Relaxed surfaces of Pd5Te (C2/m)

Miller indices refer to the conventional cell with roughly a = 5.8 Å, b = 8.0 Å, c = 8.7 Å, beta = 96.8°. A slab's termination, or an adsorbate's site, needn't be the most stable one. Unless it was free, the lattice is the bulk crystal's, which may come from another functional.

A (001) slab (10 Pd and 2 Te atoms), relaxed in RPBE with the first 4 atoms held:
12
Lattice="4.9811 0 0 -1.601 4.7168 0 0 0 21.7186" pbc="T T F"
Pd 3.128 0.741 10.038
Pd -0.304 3.2 10.038
Pd 2.217 3.094 11.385
Pd 0.565 0.788 11.624
Pd 3.662 0.974 7.272
Pd -0.255 3.78 7.272
Pd 2.209 3.082 8.473
Te 0.706 0.985 8.874
Pd 3.068 0.719 12.962
Pd -0.306 3.136 12.962
Te 2.192 3.059 14.073
Pd 0.582 0.813 14.354

A (001) slab (10 Pd and 2 Te atoms), relaxed in RPBE with the first 6 atoms held:
12
Lattice="4.9811 0 0 -1.601 4.7168 0 0 0 21.7186" pbc="T T F"
Pd 3.662 0.974 6.022
Pd -0.255 3.78 6.022
Pd 2.209 3.082 7.223
Te 0.706 0.985 7.624
Pd 3.128 0.741 8.788
Pd -0.304 3.2 8.788
Pd 2.233 3.116 10.181
Pd 0.572 0.799 10.274
Pd 3.082 0.745 11.694
Pd -0.285 3.158 11.694
Te 2.212 3.086 12.841
Pd 0.593 0.827 13.032

A (001) slab (10 Pd and 2 Te atoms), relaxed in RPBE with the first 6 atoms held:
12
Lattice="4.9811 0 0 -1.601 4.7168 0 0 0 21.7186" pbc="T T F"
Pd 0.582 0.813 6.114
Te 2.192 3.059 6.395
Pd 3.068 0.719 7.507
Pd -0.306 3.136 7.507
Pd 0.565 0.788 8.844
Pd 2.217 3.094 9.084
Pd 3.107 0.737 10.388
Pd -0.3 3.179 10.388
Te 0.694 0.969 11.594
Pd 2.2 3.071 11.965
Pd 3.621 0.941 13.162
Pd -0.272 3.732 13.162

A (001) slab with O added as an adsorbate (1 O, 10 Pd and 2 Te atoms), relaxed in RPBE with the first 6 atoms held:
13
Lattice="4.9811 0 0 -1.601 4.7168 0 0 0 21.7186" pbc="T T F"
Pd 0.582 0.813 6.114
Te 2.192 3.059 6.395
Pd 3.068 0.719 7.507
Pd -0.306 3.136 7.507
Pd 0.565 0.788 8.844
Pd 2.217 3.094 9.084
Pd 3.129 0.739 10.423
Pd -0.314 3.198 10.43
Te 0.683 0.962 11.509
Pd 2.153 3.082 11.998
Pd 3.527 0.898 13.236
Pd -0.366 3.871 13.256
O -0.625 2.266 14.336

A (001) slab with O added as an adsorbate (1 O, 10 Pd and 2 Te atoms), relaxed in RPBE with the first 6 atoms held:
13
Lattice="4.9811 0 0 -1.601 4.7168 0 0 0 21.7186" pbc="T T F"
Pd 0.582 0.813 6.114
Te 2.192 3.059 6.395
Pd 3.068 0.719 7.507
Pd -0.306 3.136 7.507
Pd 0.565 0.788 8.844
Pd 2.217 3.094 9.084
Pd 3.058 0.763 10.369
Pd -0.285 3.131 10.369
Te 0.605 0.738 11.643
Pd 2.128 3.176 11.957
Pd 3.096 0.755 13.202
Pd -0.251 3.231 13.21
O 2.875 2.674 13.866

A (001) slab with OH added as an adsorbate (1 H, 1 O, 10 Pd and 2 Te atoms), relaxed in RPBE with the first 6 atoms held:
14
Lattice="4.9811 0 0 -1.601 4.7168 0 0 0 21.7186" pbc="T T F"
Pd 0.582 0.813 6.114
Te 2.192 3.059 6.395
Pd 3.068 0.719 7.507
Pd -0.306 3.136 7.507
Pd 0.565 0.788 8.844
Pd 2.217 3.094 9.084
Pd 3.114 0.719 10.424
Pd -0.303 3.205 10.407
Te 0.654 0.989 11.523
Pd 2.263 2.99 11.975
Pd -0.249 3.764 13.165
Pd 3.814 0.822 13.265
O 2.409 0.08 14.727
H 1.839 0.802 15.047
